Relaxed structures: P63/mmc Mg(10-10) on Pmn21 Cu3PSe4(110)

4 cells of Mg(10-10) on 1 of Cu3PSe4(110), with [1-210] along [001]; the film is strained by +1.2% and −3.4% in the plane and +0.5% along its normal. The learned potential PET-MAD placed the film on the substrate, for up to three pairs of terminations. DFT then relaxed up to 6 Å on each side of the interface, with the rest of the substrate held and the rest of the film rigid, and the same atoms of each slab alone.

The interface (Cu30Mg40P10Se40), relaxed in r2SCAN+rVV10:
120
Lattice="6.3565 0 0 0 10.12 0 0 0 51.2" pbc="T T F"
Se 2.451 2.02 6.834
Se 5.594 4.546 7.342
Cu 0.304 2.481 7.681
Cu 3.431 3.85 7.897
Se 2.476 8.785 7.962
Se 5.495 0.533 8.234
P 3.223 0.705 8.463
Cu 0.409 8.815 8.986
Se 2.247 5.24 9.319
P 6.345 5.101 9.356
Cu 3.088 7.408 9.751
Se 5.468 7.13 9.861
Cu 0.092 1.408 10.27
Se 2.476 1.42 10.506
Se 5.627 3.617 10.901
Cu 3.229 3.7 10.874
Se 2.4 7.93 11.928
Cu 0.023 8 11.905
Se 5.634 0.132 12.247
Cu 3.27 0.001 12.265
Cu 0.092 4.429 12.991
Se 2.456 4.43 13.124
P 3.2 6.547 13.519
Se 5.466 6.517 13.553
P 0.021 0.818 14.288
Se 2.288 0.848 14.254
Se 5.634 2.935 14.683
Cu 3.27 2.936 14.816
Cu 0.092 7.365 15.543
Se 2.456 7.233 15.56
Cu 3.18 9.517 15.923
Se 5.578 9.556 15.879
Cu 0.001 3.613 16.895
Se 2.4 3.575 16.939
Cu 3.27 5.765 17.275
Se 5.634 5.897 17.258
Cu 0.092 0.074 18.002
Se 2.456 0.075 18.134
P 3.2 2.192 18.529
Se 5.466 2.162 18.564
P 0.021 6.583 19.299
Se 2.288 6.613 19.265
Se 5.634 8.7 19.694
Cu 3.27 8.701 19.827
Se 2.456 2.878 20.57
Cu 0.092 3.009 20.553
Cu 3.18 5.162 20.934
Se 5.578 5.2 20.89
Se 2.4 9.339 21.949
Cu 0.001 9.377 21.905
Cu 3.27 1.41 22.286
Se 5.634 1.542 22.269
Cu 0.092 5.838 23.012
Se 2.456 5.84 23.145
P 3.2 7.956 23.54
Se 5.466 7.926 23.574
P 0.021 2.228 24.309
Se 2.288 2.257 24.275
Se 5.634 4.344 24.705
Cu 3.27 4.345 24.838
Se 2.456 8.642 25.581
Cu 0.092 8.774 25.564
Se 5.544 0.828 25.879
Cu 3.142 0.818 25.968
Se 2.437 5.17 26.819
Cu 0.063 5.095 26.865
Cu 3.344 7.321 27.407
Se 5.714 7.332 27.351
Cu 0.023 1.586 27.957
Se 2.395 1.698 28.151
Se 5.381 3.67 28.485
P 3.094 3.917 28.549
P 6.322 7.885 29.502
Se 2.367 7.731 29.587
Se 5.49 10.046 29.631
Cu 2.542 5.326 30.267
Mg 1.307 1.053 30.489
Cu 5.601 3.332 30.786
Cu 3.465 9.672 31.14
Se 1.495 3.528 31.584
Se 4.554 5.357 31.817
Mg 3.726 1.959 32.105
Mg 6.304 7.261 32.152
Mg 3.053 7.41 32.32
Mg 5.942 3.787 33.412
Mg 1.747 9.825 33.351
Mg 4.927 9.631 33.474
Mg 2.712 4.618 33.637
Mg 1.472 7.068 35.057
Mg 4.667 6.974 35.215
Mg 4.603 2.002 35.317
Mg 1.503 2.057 35.358
Mg 3.136 9.554 36.185
Mg 6.318 9.577 36.209
Mg 6.352 4.553 36.278
Mg 3.168 4.54 36.439
Mg 3.114 1.994 38.122
Mg 6.292 1.994 38.122
Mg 3.114 7.054 38.122
Mg 6.292 7.054 38.122
Mg 1.525 4.524 39.034
Mg 4.703 4.524 39.034
Mg 1.525 9.584 39.034
Mg 4.703 9.584 39.034
Mg 1.523 1.994 40.888
Mg 4.701 1.994 40.888
Mg 1.523 7.054 40.888
Mg 4.701 7.054 40.888
Mg 3.111 4.522 41.752
Mg 6.289 4.522 41.752
Mg 3.111 9.582 41.752
Mg 6.289 9.582 41.752
Mg 3.109 1.992 43.662
Mg 6.287 1.992 43.662
Mg 3.109 7.052 43.662
Mg 6.287 7.052 43.662
Mg 1.52 4.522 44.461
Mg 4.698 4.522 44.461
Mg 1.52 9.582 44.461
Mg 4.698 9.582 44.461

The strained slab of P63/mmc Mg(10-10) alone (Mg40), relaxed in r2SCAN+rVV10:
40
Lattice="6.3565 0 0 0 10.12 0 0 0 25.6" pbc="T T F"
Mg 3.105 2.045 6.87
Mg 6.283 2.045 6.87
Mg 3.105 7.104 6.87
Mg 6.283 7.104 6.87
Mg 1.516 4.574 7.659
Mg 4.694 4.574 7.659
Mg 1.516 9.634 7.659
Mg 4.694 9.634 7.659
Mg 1.516 2.044 9.603
Mg 4.695 2.044 9.603
Mg 1.516 7.104 9.603
Mg 4.695 7.104 9.603
Mg 3.106 4.574 10.477
Mg 6.284 4.574 10.477
Mg 3.106 9.634 10.477
Mg 6.284 9.634 10.477
Mg 3.106 2.044 12.343
Mg 6.284 2.044 12.343
Mg 3.106 7.104 12.343
Mg 6.284 7.104 12.343
Mg 1.516 4.574 13.255
Mg 4.695 4.574 13.255
Mg 1.516 9.634 13.255
Mg 4.695 9.634 13.255
Mg 1.514 2.045 15.109
Mg 4.693 2.045 15.109
Mg 1.514 7.105 15.109
Mg 4.693 7.105 15.109
Mg 3.102 4.573 15.973
Mg 6.28 4.573 15.973
Mg 3.102 9.633 15.973
Mg 6.28 9.633 15.973
Mg 3.101 2.043 17.883
Mg 6.279 2.043 17.883
Mg 3.101 7.103 17.883
Mg 6.279 7.103 17.883
Mg 1.511 4.573 18.682
Mg 4.689 4.573 18.682
Mg 1.511 9.633 18.682
Mg 4.689 9.633 18.682
